Relaxed structures from a DFT study of a single Ag adatom on Pt(111)

They can include metastable forms and reference structures, such as a clean host or a free molecule. Learned potentials proposed many of the starting structures, and made any amorphous part.

A clean slab (Pt64), relaxed in r2SCAN+rVV10 with the first 32 atoms held:
64
Lattice="11.1036 0 0 5.5518 9.616 0 0 0 22.3" pbc="T T F"
Pt 1.388 0.801 2
Pt 4.164 0.801 2
Pt 6.94 0.801 2
Pt 9.716 0.801 2
Pt 2.776 3.205 2
Pt 5.552 3.205 2
Pt 8.328 3.205 2
Pt 11.104 3.205 2
Pt 4.164 5.609 2
Pt 6.94 5.609 2
Pt 9.716 5.609 2
Pt 12.492 5.609 2
Pt 5.552 8.013 2
Pt 8.328 8.013 2
Pt 11.104 8.013 2
Pt 13.879 8.013 2
Pt 2.776 1.603 4.266
Pt 5.552 1.603 4.266
Pt 8.328 1.603 4.266
Pt 11.104 1.603 4.266
Pt 4.164 4.007 4.266
Pt 6.94 4.007 4.266
Pt 9.716 4.007 4.266
Pt 12.492 4.007 4.266
Pt 5.552 6.411 4.266
Pt 8.328 6.411 4.266
Pt 11.104 6.411 4.266
Pt 13.879 6.411 4.266
Pt 6.94 8.815 4.266
Pt 9.716 8.815 4.266
Pt 12.492 8.815 4.266
Pt 15.267 8.815 4.266
Pt 0 0 6.51
Pt 2.776 0 6.51
Pt 5.552 0 6.51
Pt 8.328 0 6.51
Pt 1.388 2.404 6.51
Pt 4.164 2.404 6.51
Pt 6.94 2.404 6.51
Pt 9.716 2.404 6.51
Pt 2.776 4.808 6.51
Pt 5.552 4.808 6.51
Pt 8.328 4.808 6.51
Pt 11.104 4.808 6.51
Pt 4.164 7.212 6.51
Pt 6.94 7.212 6.51
Pt 9.716 7.212 6.51
Pt 12.492 7.212 6.51
Pt 1.388 0.801 8.789
Pt 4.164 0.801 8.789
Pt 6.94 0.801 8.789
Pt 9.716 0.801 8.789
Pt 2.776 3.205 8.789
Pt 5.552 3.205 8.789
Pt 8.328 3.205 8.789
Pt 11.104 3.205 8.789
Pt 4.164 5.609 8.789
Pt 6.94 5.609 8.789
Pt 9.716 5.609 8.789
Pt 12.492 5.609 8.789
Pt 5.552 8.013 8.789
Pt 8.328 8.013 8.789
Pt 11.104 8.013 8.789
Pt 13.879 8.013 8.789

A clean slab (Pt64), relaxed in PBEsol with the first 32 atoms held:
64
Lattice="11.0829 0 0 5.5415 9.5981 0 0 0 22.2585" pbc="T T F"
Pt 1.385 0.8 1.996
Pt 4.156 0.8 1.996
Pt 6.927 0.8 1.996
Pt 9.697 0.8 1.996
Pt 2.771 3.199 1.996
Pt 5.541 3.199 1.996
Pt 8.312 3.199 1.996
Pt 11.083 3.199 1.996
Pt 4.156 5.599 1.996
Pt 6.927 5.599 1.996
Pt 9.697 5.599 1.996
Pt 12.468 5.599 1.996
Pt 5.541 7.998 1.996
Pt 8.312 7.998 1.996
Pt 11.083 7.998 1.996
Pt 13.854 7.998 1.996
Pt 2.771 1.6 4.259
Pt 5.541 1.6 4.259
Pt 8.312 1.6 4.259
Pt 11.083 1.6 4.259
Pt 4.156 3.999 4.259
Pt 6.927 3.999 4.259
Pt 9.697 3.999 4.259
Pt 12.468 3.999 4.259
Pt 5.541 6.399 4.259
Pt 8.312 6.399 4.259
Pt 11.083 6.399 4.259
Pt 13.854 6.399 4.259
Pt 6.927 8.798 4.259
Pt 9.697 8.798 4.259
Pt 12.468 8.798 4.259
Pt 15.239 8.798 4.259
Pt 0 0 6.495
Pt 2.771 0 6.495
Pt 5.541 0 6.495
Pt 8.312 0 6.495
Pt 1.385 2.4 6.495
Pt 4.156 2.4 6.495
Pt 6.927 2.4 6.495
Pt 9.697 2.4 6.495
Pt 2.771 4.799 6.495
Pt 5.541 4.799 6.495
Pt 8.312 4.799 6.495
Pt 11.083 4.799 6.495
Pt 4.156 7.199 6.495
Pt 6.927 7.199 6.495
Pt 9.697 7.199 6.495
Pt 12.468 7.199 6.495
Pt 1.385 0.8 8.763
Pt 4.156 0.8 8.763
Pt 6.927 0.8 8.763
Pt 9.697 0.8 8.763
Pt 2.771 3.199 8.763
Pt 5.541 3.199 8.763
Pt 8.312 3.199 8.763
Pt 11.083 3.199 8.763
Pt 4.156 5.599 8.763
Pt 6.927 5.599 8.763
Pt 9.697 5.599 8.763
Pt 12.468 5.599 8.763
Pt 5.541 7.998 8.763
Pt 8.312 7.998 8.763
Pt 11.083 7.998 8.763
Pt 13.854 7.998 8.763

A clean slab (Pt64), relaxed in RPBE with the first 32 atoms held:
64
Lattice="11.2939 0 0 5.6469 9.7808 0 0 0 22.6822" pbc="T T F"
Pt 1.412 0.815 2.034
Pt 4.235 0.815 2.034
Pt 7.059 0.815 2.034
Pt 9.882 0.815 2.034
Pt 2.824 3.26 2.034
Pt 5.647 3.26 2.034
Pt 8.47 3.26 2.034
Pt 11.294 3.26 2.034
Pt 4.235 5.705 2.034
Pt 7.059 5.705 2.034
Pt 9.882 5.705 2.034
Pt 12.706 5.705 2.034
Pt 5.647 8.151 2.034
Pt 8.47 8.151 2.034
Pt 11.294 8.151 2.034
Pt 14.117 8.151 2.034
Pt 2.824 1.63 4.34
Pt 5.647 1.63 4.34
Pt 8.47 1.63 4.34
Pt 11.294 1.63 4.34
Pt 4.235 4.075 4.34
Pt 7.059 4.075 4.34
Pt 9.882 4.075 4.34
Pt 12.706 4.075 4.34
Pt 5.647 6.521 4.34
Pt 8.47 6.521 4.34
Pt 11.294 6.521 4.34
Pt 14.117 6.521 4.34
Pt 7.059 8.966 4.34
Pt 9.882 8.966 4.34
Pt 12.706 8.966 4.34
Pt 15.529 8.966 4.34
Pt 0 0 6.618
Pt 2.824 0 6.618
Pt 5.647 0 6.618
Pt 8.47 0 6.618
Pt 1.412 2.445 6.618
Pt 4.235 2.445 6.618
Pt 7.059 2.445 6.618
Pt 9.882 2.445 6.618
Pt 2.824 4.89 6.618
Pt 5.647 4.89 6.618
Pt 8.47 4.89 6.618
Pt 11.294 4.89 6.618
Pt 4.235 7.335 6.618
Pt 7.059 7.335 6.618
Pt 9.882 7.335 6.618
Pt 12.706 7.335 6.618
Pt 1.412 0.815 8.934
Pt 4.235 0.815 8.934
Pt 7.059 0.815 8.934
Pt 9.882 0.815 8.934
Pt 2.824 3.26 8.934
Pt 5.647 3.26 8.934
Pt 8.47 3.26 8.934
Pt 11.294 3.26 8.934
Pt 4.235 5.705 8.934
Pt 7.059 5.705 8.934
Pt 9.882 5.705 8.934
Pt 12.706 5.705 8.934
Pt 5.647 8.151 8.934
Pt 8.47 8.151 8.934
Pt 11.294 8.151 8.934
Pt 14.117 8.151 8.934
